Relaxed structures: P-3m1 TiTe2(0001) on R-3m Bi2Te2Se(0001)

4 cells of TiTe2(0001) on 3 of Bi2Te2Se(0001), with [2-1-10] along [10-10]; the film is strained by −1.4% and −1.4% in the plane and +1.7% along its normal. The learned potential PET-MAD placed the film on the substrate, for up to three pairs of terminations. DFT then relaxed up to 6 Å on each side of the interface, with the rest of the substrate held and the rest of the film rigid, and the same atoms of each slab alone.

The interface (18 Bi, 9 Se, 34 Te and 8 Ti atoms), relaxed in r2SCAN+rVV10:
69
Lattice="0 7.4588 0 -6.4595 -3.7294 0 0 0 56" pbc="T T F"
Te -6.451 -3.725 7.289
Te -4.298 0.005 7.289
Te -2.145 3.734 7.289
Bi -4.3 -2.481 9.044
Bi -6.453 1.248 9.044
Bi -2.147 1.248 9.044
Se -6.455 -1.24 10.895
Se -2.148 -1.24 10.895
Se -4.302 2.49 10.895
Bi -4.306 0 12.731
Bi 0 0 12.731
Bi -2.153 3.729 12.731
Te -4.306 -2.486 14.49
Te -2.153 1.243 14.49
Te 0 4.973 14.49
Te -2.153 -1.243 17.595
Te -4.306 2.486 17.595
Te 0 2.486 17.595
Bi -4.306 0 19.353
Bi 0 0 19.353
Bi -2.153 3.729 19.353
Se -4.306 -2.486 21.2
Se -2.153 1.243 21.2
Se 0 4.973 21.2
Bi -2.153 -1.243 23.046
Bi -4.306 2.486 23.046
Bi 0 2.486 23.046
Te -4.306 0 24.805
Te 0 0 24.805
Te -2.153 3.729 24.805
Te -4.306 -2.486 27.909
Te -2.153 1.243 27.909
Te 0 4.972 27.909
Bi -2.153 -1.243 29.668
Bi -4.306 2.486 29.668
Bi 0 2.486 29.668
Se -4.31 0.015 31.505
Se -2.14 3.721 31.502
Se -0.011 7.449 31.509
Bi -4.304 4.97 33.323
Bi -2.158 1.236 33.352
Bi -0.005 4.974 33.358
Te -6.436 -1.272 35.083
Te -2.173 -1.249 35.106
Te -4.312 2.514 35.092
Te -3.698 1.366 38.636
Te -3.714 5.106 38.614
Te -0.467 6.979 38.615
Te -0.486 3.262 38.652
Ti -4.785 -0.486 40.358
Ti -1.547 1.387 40.355
Ti -4.781 3.241 40.355
Ti -1.566 5.13 40.357
Te -5.856 -2.35 42.076
Te -2.63 -0.478 42.079
Te -5.859 1.384 42.073
Te -2.627 3.249 42.074
Te -3.697 1.401 45.367
Te -0.467 3.265 45.367
Te -3.697 5.13 45.367
Te -0.467 6.995 45.367
Ti -4.774 -0.477 47.093
Ti -1.544 1.388 47.093
Ti -4.774 3.253 47.093
Ti -1.544 5.118 47.093
Te -5.852 -2.332 48.829
Te -2.622 -0.467 48.829
Te -5.852 1.398 48.829
Te -2.622 3.262 48.829

The strained slab of P-3m1 TiTe2(0001) alone (16 Te and 8 Ti atoms), relaxed in r2SCAN+rVV10:
24
Lattice="0 7.4588 0 -6.4595 -3.7294 0 0 0 24" pbc="T T F"
Te -3.71 1.378 6.907
Te -0.479 3.242 6.907
Te -3.709 5.107 6.907
Te -0.48 6.972 6.907
Ti -4.789 -0.481 8.643
Ti -1.558 1.381 8.642
Ti -4.787 3.247 8.643
Ti -1.559 5.112 8.642
Te -5.862 -2.349 10.357
Te -2.632 -0.485 10.357
Te -5.862 1.379 10.357
Te -2.632 3.245 10.357
Te -3.701 1.387 13.603
Te -0.471 3.251 13.603
Te -3.701 5.116 13.603
Te -0.471 6.981 13.603
Ti -4.778 -0.491 15.329
Ti -1.548 1.374 15.329
Ti -4.778 3.239 15.329
Ti -1.548 5.104 15.329
Te -5.856 -2.346 17.065
Te -2.626 -0.481 17.065
Te -5.856 1.383 17.065
Te -2.626 3.248 17.065
